Relaxed surfaces of Ta10S21 (Pmma)

Miller indices refer to the conventional cell with roughly a = 42.7 Å, b = 3.4 Å, c = 8.5 Å. A slab's termination, or an adsorbate's site, needn't be the most stable one. Unless it was free, the lattice is the bulk crystal's, which may come from another functional.

A (100) slab (42 S and 20 Ta atoms), relaxed in r2SCAN+rVV10 with the first 49 atoms held:
62
Lattice="3.3703 0 0 0 8.4328 0 0 0 56.9479" pbc="T T F"
S 0 4.388 12.542
Ta 1.685 6.2 12.888
S 0 7.941 13.398
S 1.685 2.433 14.747
Ta 0 4.244 14.917
S 1.685 5.929 15.408
S 0 0.267 16.731
Ta 1.685 1.963 17.249
S 0 3.765 17.43
S 1.685 6.663 18.773
Ta 0 0 19.209
S 1.685 1.77 19.645
S 0 4.668 20.988
Ta 1.685 6.47 21.169
S 0 8.166 21.687
S 1.685 2.504 23.01
Ta 0 4.189 23.5
S 1.685 6 23.67
S 0 0.492 25.019
Ta 1.685 2.233 25.53
S 0 4.045 25.876
Ta 0 0.425 27.397
S 1.685 7.039 27.429
S 1.685 2.05 28.033
S 0 4.777 28.915
Ta 1.685 6.331 29.942
S 0 8.172 29.942
S 0 4.777 30.968
S 1.685 2.05 31.851
Ta 0 0.425 32.486
S 1.685 7.039 32.454
S 0 4.045 34.007
Ta 1.685 2.233 34.353
S 0 0.492 34.864
S 1.685 6 36.213
Ta 0 4.189 36.383
S 1.685 2.504 36.873
S 0 8.166 38.197
Ta 1.685 6.47 38.714
S 0 4.668 38.895
S 1.685 1.77 40.238
Ta 0 0 40.674
S 1.685 6.663 41.111
S 0 3.765 42.453
Ta 1.685 1.963 42.635
S 0 0.267 43.152
S 1.685 5.929 44.475
Ta 0 4.244 44.966
S 1.685 2.433 45.136
S 0 3.128 7.377
S 0 0.061 8.441
Ta 1.685 1.81 8.796
S 0 3.598 9.384
S 1.685 6.366 10.419
Ta 0 8.013 11.011
S 1.685 1.433 11.19
S 0 7.907 46.482
Ta 1.685 6.056 46.918
S 0 4.355 47.403
Ta 0 8.178 48.76
S 1.685 1.388 49.168
S 1.685 6.532 49.442

A (012) slab (168 S and 80 Ta atoms), relaxed in r2SCAN+rVV10 with the first 124 atoms held:
248
Lattice="10.7957 0 0 0 42.9308 0 0 0 23.6902" pbc="T T F"
S 8.728 8.22 10.083
S 8.728 13.245 10.083
S 0.837 1.779 10.247
S 6.203 5.811 10.222
S 0.752 9.707 10.179
S 0.752 11.759 10.179
S 6.203 15.655 10.222
S 0.837 19.686 10.247
S 3.579 3.801 10.282
Ta 6.255 8.188 10.263
Ta 6.255 13.277 10.263
S 3.579 17.665 10.282
S 9.022 21.902 10.317
S 3.635 25.927 10.326
S 3.635 38.469 10.326
S 9.022 42.495 10.317
Ta 9.172 1.96 10.438
Ta 9.172 19.505 10.438
S 6.379 23.943 10.362
S 1.055 28.133 10.421
S 6.384 32.198 10.366
S 1.055 36.264 10.421
S 6.379 40.453 10.362
Ta 6.587 0 10.529
Ta 1.211 4.292 10.546
Ta 3.791 6.321 10.451
Ta 9.281 10.733 10.525
Ta 3.791 15.145 10.451
Ta 1.211 17.174 10.546
Ta 6.587 21.465 10.529
Ta 1.168 25.757 10.512
S 9.241 30.289 10.493
Ta 3.893 32.198 10.532
S 9.241 34.107 10.493
Ta 1.168 38.639 10.512
S 1.324 6.667 10.636
S 3.934 8.824 10.565
S 3.934 12.642 10.565
S 1.324 14.798 10.636
Ta 4.002 23.426 10.62
Ta 9.384 27.786 10.607
Ta 9.384 36.61 10.607
Ta 4.002 40.971 10.62
S 4.153 0.436 10.74
S 6.796 2.478 10.696
S 9.54 4.462 10.731
S 6.791 10.733 10.692
S 9.54 17.004 10.731
S 6.796 18.988 10.696
S 4.153 21.029 10.74
S 1.542 23.245 10.811
S 9.595 25.266 10.776
S 6.971 27.276 10.836
Ta 6.919 29.653 10.794
Ta 6.919 34.743 10.794
S 6.971 37.12 10.836
S 9.595 39.13 10.776
S 1.542 41.152 10.811
S 1.627 31.172 10.879
S 1.627 33.224 10.879
S 4.446 29.686 10.975
S 4.446 34.711 10.975
S 6.624 8.22 12.715
S 6.624 13.245 12.715
S 9.443 9.707 12.811
S 9.443 11.759 12.811
S 9.528 1.779 12.879
S 1.475 3.801 12.915
S 4.099 5.811 12.854
Ta 4.151 8.188 12.896
Ta 4.151 13.277 12.896
S 4.099 15.655 12.854
S 1.475 17.665 12.915
S 9.528 19.686 12.879
S 6.917 21.902 12.95
S 6.917 42.495 12.95
S 4.274 23.943 12.995
S 1.53 25.927 12.959
S 4.279 32.198 12.999
S 1.53 38.469 12.959
S 4.274 40.453 12.995
Ta 7.068 1.96 13.071
Ta 1.686 6.321 13.083
Ta 1.686 15.145 13.083
Ta 7.068 19.505 13.071
Ta 9.859 25.757 13.144
S 9.746 28.133 13.054
S 7.136 30.289 13.125
S 7.136 34.107 13.125
S 9.746 36.264 13.054
Ta 9.859 38.639 13.144
Ta 4.483 0 13.161
Ta 9.902 4.292 13.179
S 1.829 8.824 13.198
Ta 7.177 10.733 13.158
S 1.829 12.642 13.198
Ta 9.902 17.174 13.179
Ta 4.483 21.465 13.161
Ta 7.279 27.786 13.239
Ta 1.789 32.198 13.165
Ta 7.279 36.61 13.239
S 4.691 2.478 13.328
S 10.015 6.667 13.269
S 4.686 10.733 13.324
S 10.015 14.798 13.269
S 4.691 18.988 13.328
Ta 1.898 23.426 13.252
Ta 1.898 40.971 13.252
S 2.048 0.436 13.373
S 7.435 4.462 13.364
S 7.435 17.004 13.364
S 2.048 21.029 13.373
S 10.233 23.245 13.443
S 7.491 25.266 13.408
Ta 4.815 29.653 13.427
Ta 4.815 34.743 13.427
S 7.491 39.13 13.408
S 10.233 41.152 13.443
S 4.867 27.276 13.468
S 10.318 31.172 13.511
S 10.318 33.224 13.511
S 4.867 37.12 13.468
S 2.342 29.686 13.608
S 2.342 34.711 13.608
S 10.535 8.587 6.824
S 10.535 12.878 6.824
S 5.425 4.123 7.049
S 5.425 17.342 7.049
S 2.768 2.039 7.076
S 8.1 6.078 7.075
S 8.1 15.387 7.075
S 2.768 19.426 7.076
S 0.076 21.527 7.071
S 8.223 23.634 7.107
S 2.884 27.757 7.136
S 2.884 36.639 7.136
S 8.223 40.763 7.107
S 0.076 42.869 7.071
S 2.601 9.7 7.225
S 2.601 11.765 7.225
S 5.565 25.66 7.175
S 0.318 29.983 7.246
S 0.318 34.414 7.246
S 5.565 38.736 7.175
S 8.382 32.198 7.379
Ta 8.404 8.239 7.811
S 6.069 8.803 7.778
S 6.069 12.663 7.778
Ta 8.404 13.227 7.811
Ta 0.522 10.733 7.858
S 6.267 0.401 8.024
Ta 0.58 2.07 7.99
S 8.959 2.428 7.964
Ta 3.308 4.198 8.02
S 0.835 4.508 8
Ta 5.851 6.351 8.008
S 3.42 6.624 7.953
S 3.42 14.841 7.953
Ta 5.851 15.114 8.008
S 0.835 16.958 8
Ta 3.308 17.267 8.02
S 8.959 19.038 7.964
Ta 0.58 19.395 7.99
S 6.267 21.065 8.024
S 0.95 25.302 8.037
S 0.95 39.094 8.037
S 8.785 10.733 8.059
Ta 8.665 21.5 8.064
S 3.616 23.172 8.083
Ta 6.068 23.484 8.124
Ta 3.379 25.602 8.078
S 9.088 27.413 8.108
S 9.088 36.983 8.108
Ta 3.379 38.794 8.078
Ta 6.068 40.912 8.124
S 3.616 41.224 8.083
Ta 8.665 42.896 8.064
Ta 0.712 27.764 8.158
S 6.57 29.715 8.168
S 3.744 31.177 8.159
Ta 6.007 32.198 8.159
S 3.744 33.219 8.159
S 6.57 34.681 8.168
Ta 0.712 36.632 8.158
Ta 9.004 29.82 8.259
Ta 9.004 34.576 8.259
Ta 2.066 8.355 15.431
Ta 2.066 13.111 15.431
Ta 10.358 6.298 15.532
S 4.5 8.25 15.522
S 7.326 9.712 15.531
Ta 5.063 10.733 15.531
S 7.326 11.754 15.531
S 4.5 13.215 15.522
Ta 10.358 15.167 15.532
Ta 2.405 0.035 15.626
S 7.454 1.707 15.607
Ta 5.002 2.019 15.566
Ta 7.691 4.137 15.612
S 1.982 5.948 15.582
S 1.982 15.518 15.582
Ta 7.691 17.328 15.612
Ta 5.002 19.446 15.566
S 7.454 19.759 15.607
Ta 2.405 21.431 15.626
S 2.285 32.198 15.631
S 10.12 3.837 15.653
S 10.12 17.629 15.653
S 4.803 21.866 15.666
Ta 10.49 23.536 15.701
S 2.111 23.893 15.727
Ta 7.762 25.663 15.67
S 10.235 25.973 15.69
Ta 5.219 27.817 15.682
S 7.65 28.09 15.737
S 7.65 36.307 15.737
Ta 5.219 36.58 15.682
S 10.235 38.423 15.69
Ta 7.762 38.733 15.67
S 2.111 40.503 15.727
Ta 10.49 40.861 15.701
S 4.803 42.53 15.666
Ta 10.548 32.198 15.832
Ta 2.666 29.704 15.879
S 5.001 30.268 15.912
S 5.001 34.128 15.912
Ta 2.666 34.692 15.879
S 2.688 10.733 16.311
S 10.752 8.517 16.444
S 10.752 12.948 16.444
S 5.505 4.195 16.515
S 5.505 17.27 16.515
S 8.469 31.166 16.466
S 8.469 33.23 16.466
S 0.199 0.062 16.619
S 2.847 2.168 16.583
S 8.186 6.291 16.554
S 8.186 15.174 16.554
S 2.847 19.297 16.583
S 0.199 21.404 16.619
S 8.302 23.505 16.614
S 5.645 25.588 16.641
S 2.97 27.544 16.615
S 2.97 36.852 16.615
S 5.645 38.808 16.641
S 8.302 40.892 16.614
S 0.535 30.052 16.866
S 0.535 34.344 16.866

A (113) slab (210 S and 100 Ta atoms), relaxed in r2SCAN+rVV10 with the first 195 atoms held:
310
Lattice="13.1659 0 0 2.5882 42.9851 0 0 0 30.3131" pbc="T T F"
S 2.411 1.632 11.666
Ta 5.271 38.537 11.686
S 10.407 23.815 11.842
S 5.648 31.057 11.762
S 0.264 4.308 11.857
Ta 10.578 21.33 11.923
Ta 7.937 32.076 11.927
S 5.648 33.107 11.865
S 10.749 18.845 12.003
S 7.725 38.352 11.989
Ta 2.718 4.123 12.159
S 13.005 21.752 12.224
S 5.578 41.028 12.18
S 5.092 3.622 12.349
Ta 13.129 19.351 12.252
S 8.391 29.539 12.345
S 10.411 32.059 12.262
S 2.811 6.49 12.389
S 13.43 16.834 12.486
Ta 8.026 40.832 12.475
S 2.411 19.516 12.565
S 10.893 27.114 12.591
S 8.391 34.558 12.597
S 5.562 0.233 12.743
Ta 5.265 6.128 12.683
Ta 10.85 29.491 12.66
S 10.407 40.304 12.671
S 2.811 14.61 12.798
Ta 2.718 16.988 12.806
S 7.675 5.605 12.915
S 5.382 8.621 12.949
Ta 13.302 27.611 12.875
S 13.185 30.118 12.86
Ta 10.85 34.574 12.915
S 5.092 17.468 13.045
S 13.475 25.084 12.956
Ta 10.578 42.768 13.001
Ta 7.717 7.977 13.086
S 5.382 12.434 13.141
Ta 5.265 14.941 13.126
S 13.185 33.931 13.052
S 10.893 36.946 13.086
Ta 2.683 25.563 13.195
S 2.591 27.941 13.204
S 8.161 2.247 13.33
Ta 7.717 13.06 13.341
Ta 13.302 36.424 13.318
S 13.005 42.318 13.258
S 10.176 7.994 13.404
S 7.675 15.437 13.41
S 2.99 23.035 13.436
Ta 10.541 1.72 13.526
S 5.137 25.717 13.515
S 2.591 36.062 13.612
S 8.156 10.492 13.74
S 10.176 13.012 13.657
Ta 5.438 23.201 13.75
S 13.475 38.93 13.652
S 12.989 1.523 13.822
S 5.562 20.8 13.777
Ta 2.683 38.429 13.842
S 3.06 30.948 13.918
S 10.842 4.2 14.013
S 7.818 23.706 13.998
S 3.06 32.998 14.021
S 12.919 9.445 14.136
Ta 10.63 10.475 14.074
Ta 7.989 21.222 14.079
Ta 5.349 31.968 14.083
S 5.137 38.244 14.145
S 12.919 11.495 14.239
S 8.161 18.737 14.159
Ta 13.296 4.014 14.315
S 2.99 40.92 14.336
Ta 10.541 19.242 14.408
S 10.417 21.643 14.38
S 7.823 31.951 14.418
S 2.504 3.513 14.505
S 13.388 6.381 14.545
S 5.803 29.431 14.5
S 10.842 16.726 14.642
Ta 5.438 40.724 14.631
S 12.989 19.408 14.721
S 8.304 27.006 14.747
Ta 2.677 6.02 14.839
Ta 8.262 29.383 14.816
S 5.803 34.449 14.753
S 7.818 40.196 14.827
S 2.974 0.125 14.899
S 13.388 14.502 14.954
Ta 13.296 16.88 14.962
Ta 10.714 27.502 15.031
S 10.597 30.009 15.016
S 5.086 5.497 15.071
S 2.794 8.512 15.105
S 10.887 24.975 15.112
Ta 8.262 34.466 15.071
Ta 5.129 7.869 15.242
S 2.504 17.359 15.201
S 10.597 33.822 15.208
S 8.304 36.838 15.242
Ta 7.989 42.66 15.157
S 2.794 12.325 15.297
Ta 2.677 14.832 15.282
Ta 13.261 25.455 15.351
S 13.168 27.833 15.36
S 10.417 42.21 15.414
S 5.572 2.139 15.486
Ta 5.129 12.952 15.497
Ta 10.714 36.315 15.474
S 7.588 7.885 15.56
S 5.086 15.329 15.566
S 13.568 22.927 15.592
Ta 7.953 1.611 15.682
S 2.549 25.609 15.671
S 7.588 12.904 15.813
S 13.168 35.953 15.768
S 10.887 38.822 15.808
S 5.568 10.384 15.895
S 2.974 20.691 15.933
Ta 2.85 23.092 15.906
S 10.401 1.415 15.978
Ta 13.261 38.321 15.998
S 13.637 30.84 16.074
S 8.254 4.091 16.169
Ta 8.042 10.367 16.23
Ta 5.401 21.113 16.235
S 5.23 23.598 16.154
Ta 2.761 31.859 16.239
S 13.637 32.89 16.177
S 10.331 9.337 16.292
S 5.572 18.628 16.315
S 2.549 38.135 16.3
S 10.331 11.386 16.395
Ta 10.708 3.906 16.471
S 7.829 21.535 16.536
S 13.568 40.811 16.492
Ta 7.953 19.134 16.563
S 5.234 31.842 16.574
S 13.081 3.405 16.661
S 10.8 6.273 16.701
S 3.215 29.323 16.656
S 8.254 16.618 16.798
Ta 2.85 40.615 16.787
S 10.401 19.299 16.877
S 5.716 26.897 16.903
S 3.215 34.341 16.909
Ta 13.255 5.911 16.995
Ta 5.674 29.274 16.972
S 5.23 40.087 16.983
S 0.386 0.016 17.055
S 10.8 14.393 17.11
Ta 10.708 16.772 17.118
S 2.498 5.389 17.227
Ta 8.126 27.394 17.187
S 8.009 29.901 17.172
Ta 5.674 34.357 17.227
S 13.372 8.404 17.261
S 8.299 24.867 17.268
Ta 5.401 42.551 17.312
Ta 2.541 7.761 17.398
Ta 13.255 14.724 17.438
S 13.081 17.251 17.357
S 8.009 33.714 17.364
S 5.716 36.729 17.398
S 13.372 12.217 17.453
Ta 10.672 25.346 17.507
S 10.58 27.724 17.515
S 2.984 2.031 17.642
Ta 8.126 36.207 17.63
S 7.829 42.102 17.57
S 5 7.777 17.716
Ta 2.541 12.843 17.653
S 2.498 15.22 17.722
S 10.979 22.818 17.748
Ta 5.364 1.503 17.838
S 13.127 25.5 17.827
S 10.58 35.845 17.924
S 5 12.795 17.969
S 8.299 38.713 17.964
S 7.813 1.307 18.133
S 2.98 10.275 18.051
S 13.551 20.583 18.089
Ta 13.428 22.984 18.061
Ta 10.672 38.212 18.154
S 5.665 3.983 18.324
S 2.642 23.49 18.31
S 7.743 9.228 18.448
Ta 5.454 10.259 18.386
Ta 2.813 21.005 18.39
S 2.984 18.52 18.471
S 13.127 38.027 18.456
Ta 8.12 3.797 18.627
S 7.743 11.278 18.551
S 10.979 40.703 18.647
S 10.923 31.286 7.443
S 10.926 33.323 7.55
S 2.4 32.28 7.743
S 13.64 29.815 7.935
S 5.097 30.127 8.015
Ta 13.104 32.268 8.12
S 2.933 27.501 8.229
S 5.113 34.402 8.214
S 13.661 34.722 8.183
S 7.621 27.933 8.416
S 5.563 25.453 8.637
Ta 2.819 29.89 8.598
S 7.655 36.609 8.701
S 2.96 36.986 8.714
S 10.246 25.769 8.795
Ta 2.844 34.568 8.828
S 12.739 23.457 8.886
Ta 5.243 27.896 8.851
S 8.035 23.287 9.077
Ta 5.291 36.569 9.234
S 5.599 39.031 9.237
Ta 7.94 25.725 9.259
S 10.289 38.728 9.323
S 10.34 21.012 9.41
Ta 10.418 23.484 9.574
S 8.166 31.179 9.561
S 8.172 33.223 9.673
Ta 7.975 38.734 9.75
S 13.503 19.271 9.799
Ta 10.459 32.187 9.793
S 12.865 40.77 9.837
Ta 12.595 21.371 9.928
S 8.162 41.174 9.928
S 10.957 29.644 10.176
S 13.43 27.188 10.415
S 12.914 32.154 10.382
S 10.97 34.675 10.432
Ta 10.566 40.877 10.444
S 15.45 42.864 10.408
S 8.17 0.313 10.509
Ta 13.411 29.565 10.507
S 2.787 25.196 10.745
Ta 2.645 27.768 10.745
Ta 13.432 34.71 10.769
S 2.583 30.297 10.856
S 13.46 37.084 10.917
S 2.602 33.935 11.03
Ta 13.1 42.838 10.995
S 10.856 2.289 11.115
Ta 5.084 25.568 11.135
S 5.537 23.131 11.248
S 5.147 28.034 11.154
Ta 2.668 36.472 11.184
S 7.697 25.881 11.516
S 5.198 36.122 11.51
S 2.911 38.997 11.453
Ta 0.138 1.894 11.604
S 8.085 20.881 11.653
Ta 7.946 23.252 11.662
Ta 5.386 19.115 18.729
S 5.254 21.494 18.677
Ta 13.253 40.44 18.709
S 8.194 6.213 18.802
S 10.48 3.335 18.86
S 5.708 16.486 18.861
S 7.906 19.273 19.046
Ta 10.724 5.859 19.127
S 8.258 14.347 19.179
Ta 8.256 16.89 19.151
S 2.535 40.045 19.198
S 10.79 8.396 19.283
Ta 2.879 42.482 19.318
S 13.097 5.247 19.395
Ta 13.126 7.621 19.544
S 10.809 12.003 19.455
Ta 10.781 14.519 19.583
S 10.591 17.11 19.555
Ta 13.146 12.75 19.807
S 5.221 42.021 19.804
Ta 2.825 1.457 19.869
S 2.424 7.656 19.88
S 13.648 10.174 19.932
S 13.137 15.137 19.901
S 13.695 42.456 19.905
S 2.437 12.687 20.136
S 5.229 1.16 20.385
S 0.526 1.565 20.476
Ta 2.936 10.145 20.521
Ta 5.415 3.601 20.563
S 5.224 9.113 20.642
S 5.227 11.157 20.75
Ta 3.353 18.921 20.73
S 2.461 21.014 20.902
S 3.102 3.606 20.991
S 7.791 3.303 21.076
Ta 8.1 5.765 21.078
Ta 5.599 16.648 21.132
S 5.623 19.18 21.251
Ta 10.549 7.767 21.486
Ta 8.191 14.448 21.47
S 10.431 5.348 21.598
S 5.735 5.727 21.609
Ta 10.582 12.45 21.71
S 7.934 16.91 21.708
S 3.26 16.808 21.76
S 5.779 14.432 21.892
S 12.897 7.605 22.131
S 8.278 7.931 22.099
S 10.49 14.844 22.086
Ta 13.455 10.059 22.194
S 8.29 12.221 22.286
S 12.925 12.51 22.381
S 10.992 10.048 22.568
S 2.467 9.002 22.761
S 2.471 11.039 22.872

A (810) slab (168 S and 80 Ta atoms), relaxed in r2SCAN+rVV10 with the first 122 atoms held:
248
Lattice="8.4328 0 0 0 50.6953 0 0 0 28.9887" pbc="T T F"
Ta 8.008 6.934 11.714
S 0.267 19.664 11.75
Ta 0.425 32.282 11.714
S 8.166 45.012 11.75
S 1.77 23.028 11.872
S 6.663 48.376 11.872
Ta 6.2 4.456 12.148
S 2.433 17.088 12.121
S 3.765 20.256 12.121
Ta 2.233 29.804 12.148
S 6 42.436 12.121
S 4.668 45.604 12.121
S 4.388 14.324 12.375
S 4.045 39.672 12.375
Ta 4.244 1.842 12.496
S 3.656 8.22 12.522
S 5.929 17.648 12.473
Ta 4.189 27.19 12.496
S 4.777 33.568 12.522
S 2.504 42.995 12.473
S 6.383 11.602 12.656
Ta 6.47 24.319 12.683
S 2.05 36.949 12.656
Ta 1.963 49.667 12.683
S 7.941 15.05 12.831
S 0.492 40.397 12.831
S 1.394 12.113 12.977
S 7.039 37.46 12.977
S 0.261 9.089 13.067
Ta 0 21.763 13.067
S 8.172 34.437 13.067
Ta 0 47.11 13.067
S 1.394 6.065 13.158
S 7.039 31.413 13.158
S 7.941 3.128 13.304
S 0.492 28.476 13.304
S 6.383 6.576 13.479
Ta 1.963 19.206 13.452
S 2.05 31.924 13.479
Ta 6.47 44.554 13.452
S 3.656 9.958 13.613
Ta 4.244 16.336 13.639
S 4.777 35.305 13.613
Ta 4.189 41.684 13.639
S 5.929 0.53 13.662
S 2.504 25.878 13.662
S 4.388 3.854 13.759
S 4.045 29.201 13.759
S 2.433 1.09 14.013
Ta 6.2 13.721 13.987
S 4.668 23.269 14.014
S 6 26.437 14.013
Ta 2.233 39.069 13.987
S 3.765 48.617 14.014
S 6.663 20.497 14.262
S 1.77 45.845 14.262
Ta 8.008 11.244 14.421
S 8.166 23.861 14.385
Ta 0.425 36.591 14.421
S 0.267 49.209 14.385
Ta 2.102 8.193 14.494
Ta 6.331 33.54 14.494
Ta 8.008 5.142 14.568
S 0.267 17.872 14.604
Ta 0.425 30.489 14.568
S 8.166 43.22 14.604
S 1.77 21.236 14.726
S 6.663 46.584 14.726
Ta 6.2 2.664 15.002
S 2.433 15.296 14.976
S 3.765 18.464 14.975
Ta 2.233 28.012 15.002
S 6 40.643 14.976
S 4.668 43.811 14.975
S 4.388 12.532 15.229
S 4.045 37.879 15.229
Ta 4.244 0.049 15.35
S 5.929 15.855 15.327
Ta 4.189 25.397 15.35
S 2.504 41.203 15.327
S 3.656 6.427 15.376
S 4.777 31.775 15.376
S 6.383 9.809 15.51
Ta 6.47 22.527 15.537
S 2.05 35.157 15.51
Ta 1.963 47.874 15.537
S 7.941 13.257 15.685
S 0.492 38.605 15.685
S 1.394 10.32 15.831
S 7.039 35.668 15.831
S 0.261 7.296 15.921
Ta 0 19.97 15.921
S 8.172 32.644 15.921
Ta 0 45.318 15.921
S 1.394 4.273 16.012
S 7.039 29.62 16.012
S 7.941 1.336 16.158
S 0.492 26.683 16.158
S 6.383 4.784 16.333
Ta 1.963 17.414 16.306
S 2.05 30.131 16.333
Ta 6.47 42.762 16.306
S 3.656 8.165 16.467
Ta 4.244 14.543 16.493
S 2.504 24.085 16.516
S 4.777 33.513 16.467
Ta 4.189 39.891 16.493
S 5.929 49.433 16.516
S 4.388 2.061 16.613
S 4.045 27.409 16.613
Ta 6.2 11.929 16.841
Ta 2.233 37.276 16.841
S 4.668 21.477 16.868
S 6 24.645 16.867
S 3.765 46.825 16.868
S 2.433 49.992 16.867
S 6.663 18.705 17.116
S 1.77 44.052 17.116
S 8.166 22.068 17.239
S 0.267 47.416 17.239
Ta 8.008 9.451 17.275
Ta 0.425 34.799 17.275
S 7.531 7.093 7.492
S 0.865 10.223 7.463
S 1.134 32.932 7.66
S 5.412 4.514 7.839
S 3.063 30.042 7.893
S 3.338 1.87 8.147
S 5.067 27.26 8.16
S 7.265 24.606 8.474
S 1.187 49.912 8.471
S 1.04 22.048 8.778
S 7.406 47.375 8.776
Ta 8.236 8.693 8.972
S 2.956 19.297 9.188
S 5.498 44.634 9.183
Ta 1.75 11.586 9.271
Ta 6.361 6.105 9.435
S 5.243 16.733 9.417
S 3.26 42.042 9.441
Ta 2.146 31.628 9.526
Ta 0.402 34.145 9.452
S 4.952 35.329 9.529
Ta 4.357 3.471 9.641
S 3.628 9.996 9.558
Ta 4.086 28.893 9.65
S 1.377 39.284 9.729
S 6.446 13.624 9.809
S 1.32 13.789 9.809
Ta 2.23 0.771 9.916
Ta 6.194 26.152 9.912
S 8.2 36.369 10.105
S 1.482 7.764 10.249
Ta 8.353 23.467 10.318
S 6.946 33.13 10.293
Ta 0.084 48.801 10.319
S 6.367 8.349 10.444
S 0.468 30.244 10.394
S 8.012 4.84 10.467
S 8.409 10.746 10.485
S 4.85 37.06 10.637
S 3.734 11.692 10.692
Ta 1.908 20.893 10.671
S 2.47 27.652 10.746
Ta 6.529 46.246 10.676
S 5.977 2.272 10.773
S 4.391 5.603 10.804
S 2.214 33.798 10.82
Ta 4.093 18.141 10.935
S 4.076 30.981 10.898
Ta 4.361 43.506 10.932
S 2.406 2.916 11.092
S 4.577 25.015 11.093
S 6.031 28.285 11.1
S 3.857 50.351 11.101
Ta 6.082 15.446 11.278
S 6.641 22.272 11.328
Ta 2.322 40.814 11.301
S 1.795 47.612 11.334
S 0.313 0.317 11.382
S 8.111 25.676 11.386
Ta 7.985 13.048 11.52
Ta 6.276 35.357 11.54
Ta 2.091 10.003 11.619
Ta 0.472 38.278 11.671
Ta 7.961 3.455 17.318
Ta 2.156 6.376 17.449
Ta 6.342 31.73 17.37
Ta 0.448 28.685 17.468
S 0.322 16.057 17.603
S 8.12 41.416 17.607
Ta 6.111 0.919 17.687
S 1.792 19.461 17.661
Ta 2.351 26.287 17.71
S 6.638 44.817 17.655
S 2.402 13.448 17.889
S 3.856 16.717 17.895
S 6.027 38.817 17.897
S 4.576 42.077 17.888
S 4.357 10.752 18.09
Ta 4.34 23.592 18.053
Ta 4.072 48.922 18.057
S 6.219 7.935 18.169
S 5.963 14.081 18.243
S 4.042 36.13 18.185
S 2.456 39.461 18.216
Ta 6.525 20.84 18.318
S 4.699 30.041 18.297
Ta 1.904 46.182 18.313
S 3.583 4.673 18.352
S 0.024 30.987 18.504
S 2.065 33.384 18.545
S 0.421 36.893 18.522
S 7.964 11.489 18.595
S 1.487 8.603 18.696
Ta 0.08 18.266 18.671
S 6.951 33.969 18.74
Ta 8.349 43.627 18.67
S 0.233 5.364 18.884
Ta 2.238 15.581 19.077
Ta 6.203 40.962 19.073
S 7.113 27.944 19.179
S 1.987 28.109 19.18
S 7.056 2.449 19.259
Ta 4.347 12.84 19.339
Ta 4.076 38.262 19.348
S 4.805 31.737 19.431
S 3.481 6.404 19.46
Ta 8.031 7.588 19.537
Ta 6.287 10.105 19.463
S 5.173 50.386 19.548
S 3.19 25 19.572
Ta 2.072 35.628 19.553
Ta 6.683 30.147 19.718
S 5.477 22.436 19.801
S 2.934 47.794 19.806
Ta 0.197 33.04 20.017
S 7.393 19.685 20.21
S 1.027 45.053 20.213
S 1.168 17.127 20.514
S 7.246 42.517 20.518
S 3.366 14.473 20.828
S 5.095 39.863 20.842
S 5.37 11.691 21.096
S 3.02 37.219 21.15
S 7.299 8.801 21.329
S 7.568 31.51 21.526
S 0.902 34.64 21.496

A (100) slab (42 S and 20 Ta atoms), relaxed in r2SCAN+rVV10 with the first 50 atoms held:
62
Lattice="3.3703 0 0 0 8.4328 0 0 0 56.5078" pbc="T T F"
S 0 3.765 11.707
Ta 1.685 1.963 11.888
S 0 0.267 12.405
S 1.685 5.929 13.729
Ta 0 4.244 14.219
S 1.685 2.433 14.389
S 0 7.941 15.738
Ta 1.685 6.2 16.249
S 0 4.388 16.595
S 1.685 1.394 18.148
Ta 0 8.008 18.116
S 1.685 6.383 18.751
S 0 3.656 19.634
S 0 0.261 20.66
Ta 1.685 2.102 20.66
S 0 3.656 21.687
S 1.685 6.383 22.569
S 1.685 1.394 23.173
Ta 0 8.008 23.205
S 0 4.388 24.726
Ta 1.685 6.2 25.072
S 0 7.941 25.583
S 1.685 2.433 26.932
Ta 0 4.244 27.101
S 1.685 5.929 27.592
S 0 0.267 28.915
Ta 1.685 1.963 29.433
S 0 3.765 29.614
S 1.685 6.663 30.957
Ta 0 0 31.393
S 1.685 1.77 31.829
S 0 4.668 33.172
Ta 1.685 6.47 33.353
S 0 8.166 33.871
S 1.685 2.504 35.194
Ta 0 4.189 35.685
S 1.685 6 35.855
S 0 0.492 37.204
Ta 1.685 2.233 37.714
S 0 4.045 38.06
Ta 0 0.425 39.581
S 1.685 7.039 39.613
S 1.685 2.05 40.217
S 0 4.777 41.1
Ta 1.685 6.331 42.126
S 0 8.172 42.126
S 0 4.777 43.152
S 1.685 2.05 44.035
S 1.685 7.039 44.638
Ta 0 0.425 44.67
S 0 8.051 7.44
S 0 4.764 7.748
Ta 1.685 6.411 8.138
S 1.685 1.812 9.451
Ta 0 0.119 9.962
S 1.685 6.705 10.412
S 0 4.014 46.166
Ta 1.685 2.151 46.523
S 0 0.462 47.077
Ta 0 4.238 48.446
S 1.685 5.866 48.91
S 1.685 2.584 49.083
